Relaxed structures: Rh2Si on GaSb(001)

The contact is strained to fit the semiconductor's face, in one or more orientations, and the learned potential PET-MAD chose the terminations. DFT then relaxed each cell, with the semiconductor's middle held.

A periodic cell with two interfaces (Ga53Rh103Sb49Si50), relaxed in r2SCAN:
255
Lattice="4.3361 8.6722 0 -8.6722 8.6722 0 -0.1995 0.3373 43.2623" pbc="T T T"
Ga -2.168 6.504 0.766
Ga 2.168 6.504 0.766
Ga -6.504 10.84 0.766
Ga -2.168 10.84 0.766
Ga 2.168 10.84 0.766
Ga -2.168 15.176 0.766
Sb -2.168 4.336 2.3
Sb -6.504 8.672 2.3
Sb -2.168 8.672 2.3
Sb 2.168 8.672 2.3
Sb -6.504 13.008 2.3
Sb -2.168 13.008 2.3
Ga 0 4.336 3.833
Ga -4.336 8.672 3.833
Ga 0 8.672 3.833
Ga -4.336 13.008 3.833
Ga 0 13.008 3.833
Ga -4.336 17.344 3.833
Sb 0 2.168 5.366
Sb -4.336 6.504 5.366
Sb 0 6.504 5.366
Sb -4.336 10.84 5.366
Sb 0 10.84 5.366
Sb -4.336 15.176 5.366
Ga -2.182 10.907 6.848
Ga -2.138 6.434 6.88
Ga -6.48 10.825 6.893
Ga 2.158 10.755 6.888
Ga -2.187 15.193 6.889
Ga 2.155 6.562 6.983
Sb -2.076 8.7 8.272
Sb -2.153 4.248 8.446
Sb -6.759 8.664 8.439
Sb -2.057 13.035 8.441
Sb -6.442 12.979 8.478
Sb 2.004 8.742 8.619
Ga -4.406 8.578 9.532
Ga 0.056 3.319 9.658
Ga -0.164 0.842 10.044
Ga -4.206 12.851 9.952
Ga -0.204 9.601 10.068
Ga -0.011 12.286 10.069
Sb -3.321 6.327 10.618
Sb -3.918 10.492 11.278
Sb -4.494 14.657 12.046
Sb 1.732 10.977 12.264
Sb 0.678 3.744 12.359
Ga -5.133 7.692 12.38
Ga -1.446 9.568 12.395
Ga -0.02 0.403 12.54
Rh -3.927 4.564 12.461
Rh -6.322 9.895 12.479
Sb 1.115 7.752 12.737
Ga -1.825 13.667 13.087
Ga -2.591 6.749 13.177
Ga -5.199 11.873 13.308
Rh 2.248 5.426 13.819
Rh -7.214 7.283 13.764
Rh -3.593 9.104 13.945
Rh -1.261 3.715 14.129
Rh -0.226 10.825 14.164
Rh -0.957 8.037 14.436
Rh 2.449 9.538 14.358
Si -0.066 5.81 14.539
Si 3.506 7.437 14.573
Si -2.592 11.217 14.562
Rh -3.745 13.349 14.559
Si -3.563 4.32 14.726
Rh -4.628 6.478 14.677
Si -6.105 9.404 14.661
Rh -7.284 11.533 14.764
Rh 1.419 7.317 15.746
Rh -2.101 5.816 15.79
Rh -8.166 9.034 15.781
Rh -4.679 10.941 15.787
Rh -1.306 12.771 15.828
Si -3.126 7.921 16.046
Si -0.618 2.438 16.099
Si 0.419 9.46 16.096
Si -5.83 12.995 16.102
Si -2.345 14.878 16.074
Rh -2.962 3.035 16.525
Rh -1.993 10.005 16.471
Rh 0.439 4.786 16.58
Rh -5.537 8.313 16.602
Rh -4.71 15.15 16.625
Rh -0.801 7.568 17.503
Rh 2.584 9.274 17.477
Rh -6.932 10.95 17.525
Rh -3.487 12.747 17.547
Rh -4.286 5.816 17.553
Si -1.893 5.274 18.065
Si 1.562 6.978 18.06
Si -7.96 8.727 18.082
Si -4.492 10.49 18.089
Si -1.022 12.243 18.08
Rh -0.831 3.106 18.371
Rh -3.387 8.363 18.357
Rh 0.049 10.085 18.37
Rh -6.062 13.503 18.393
Rh -2.543 15.277 18.394
Rh -3.333 3.83 19.325
Rh 0.103 5.559 19.328
Rh -5.928 9.037 19.341
Rh -2.46 10.792 19.307
Rh -5.094 15.976 19.314
Si 1.167 3.413 19.645
Si -4.85 6.92 19.636
Si -1.391 8.643 19.625
Si 2.059 10.35 19.625
Si -4.023 13.848 19.637
Rh 0.169 1.153 20.156
Rh -2.46 6.362 20.155
Rh 1.018 8.084 20.151
Rh -5.029 11.564 20.166
Rh -1.562 13.3 20.168
Rh -1.159 3.797 21.142
Rh 2.304 5.535 21.132
Rh -3.755 9.004 21.121
Rh -0.297 10.731 21.123
Rh -2.909 15.937 21.132
Si -3.595 4.327 21.606
Si -0.117 6.045 21.618
Si 3.353 7.782 21.611
Si -6.189 9.529 21.617
Si -2.723 11.27 21.595
Rh -4.665 6.453 21.928
Rh -1.182 8.175 21.911
Rh 2.288 9.91 21.912
Rh -7.255 11.658 21.931
Rh -3.793 13.392 21.92
Rh -2.147 5.775 22.907
Rh 1.326 7.504 22.905
Rh -8.214 9.243 22.906
Rh -4.745 10.976 22.904
Rh -1.278 12.707 22.91
Si -0.607 2.693 23.234
Si -3.213 7.901 23.206
Si 0.258 9.632 23.204
Si -5.813 13.104 23.231
Si -2.348 14.834 23.233
Rh -3.024 3.22 23.688
Rh 0.424 4.958 23.719
Rh -5.639 8.427 23.702
Rh -2.174 10.149 23.677
Rh -4.764 15.361 23.706
Rh -4.365 5.866 24.673
Rh -0.885 7.601 24.66
Rh 2.575 9.338 24.661
Rh -6.958 11.075 24.68
Rh -3.503 12.811 24.668
Si -1.911 5.327 25.197
Si 1.541 7.057 25.201
Si -7.997 8.786 25.191
Si -4.533 10.524 25.19
Si -1.054 12.283 25.198
Rh -0.847 3.184 25.527
Rh -3.461 8.389 25.49
Rh 0.003 10.146 25.479
Rh -6.065 13.595 25.518
Rh -2.587 15.323 25.523
Rh -3.366 3.901 26.449
Rh -5.98 9.081 26.443
Rh -2.513 10.835 26.428
Rh 0.093 5.635 26.479
Rh -5.111 16.031 26.453
Si -1.44 8.693 26.721
Si 2.027 10.424 26.728
Si -4.043 13.894 26.746
Si 1.159 3.491 26.776
Si -4.899 6.95 26.775
Rh 0.156 1.204 27.312
Rh -2.499 6.418 27.297
Rh 0.985 8.212 27.285
Rh -5.091 11.626 27.303
Rh -1.594 13.371 27.314
Rh -3.863 9.2 28.226
Rh -0.371 10.941 28.247
Rh -1.28 4.038 28.343
Rh 2.197 5.754 28.316
Rh -7.343 7.475 28.374
Si -3.661 4.514 28.731
Si 3.287 7.952 28.711
Si -6.31 9.641 28.701
Si -2.749 11.401 28.698
Si -0.214 6.164 28.787
Rh -1.267 8.253 28.997
Rh 2.294 10.05 29.007
Rh -3.821 13.471 29.015
Rh -4.721 6.582 29.075
Rh -7.317 11.741 29.077
Rh 1.206 7.701 30.163
Si -3.363 8.155 30.205
Si 0.179 9.828 30.161
Rh -4.814 11.097 30.155
Rh -1.353 12.824 30.2
Si -5.876 13.261 30.231
Si -0.649 2.944 30.32
Si -2.394 14.938 30.34
Rh -2.311 5.992 30.439
Rh -8.368 9.449 30.426
Rh -4.781 15.39 30.699
Rh -3.043 3.242 30.795
Rh -2.163 10.17 30.814
Rh 0.461 5.047 30.933
Rh -5.756 8.49 30.895
Ga 2.427 9.656 31.628
Ga -6.764 10.813 31.699
Ga -3.501 12.344 31.696
Sb -0.948 7.847 31.891
Ga 2.015 6.667 32.299
Sb -4.299 6.64 32.378
Ga -4.102 9.666 32.39
Sb -1.599 4.535 32.529
Sb -0.705 11.627 32.521
Sb -7.724 7.875 32.636
Rh -2.237 13.978 32.843
Sb -6.778 12.847 33.43
Sb 1.671 8.722 33.966
Ga -4.062 13.339 34.499
Ga -3.602 9.179 34.779
Ga -0.209 4.618 34.969
Ga 4.11 8.845 34.959
Ga -0.99 9.111 34.994
Ga -1.029 13.562 34.968
Sb -4.492 7.034 36.291
Sb -4.467 11.249 36.267
Sb -0.215 2.41 36.381
Sb -0.235 6.865 36.377
Sb -0.236 11.329 36.352
Sb -4.517 15.322 36.365
Ga -2.368 2.505 37.897
Ga -6.704 6.841 37.897
Ga -2.367 6.841 37.897
Ga 1.969 6.841 37.897
Ga -6.704 11.177 37.897
Ga -2.367 11.177 37.897
Sb -2.367 4.673 39.43
Sb 1.969 4.673 39.43
Sb -6.704 9.009 39.43
Sb -2.367 9.009 39.43
Sb 1.969 9.009 39.43
Sb -2.367 13.345 39.43
Ga -0.199 0.337 40.963
Ga -4.536 4.673 40.963
Ga -0.199 4.673 40.963
Ga -4.536 9.009 40.963
Ga -0.199 9.009 40.963
Ga -4.536 13.345 40.963
Sb -0.199 2.505 42.496
Sb -4.536 6.841 42.496
Sb -0.199 6.841 42.496
Sb -4.536 11.177 42.496
Sb -0.199 11.177 42.496
Sb -4.536 15.514 42.496
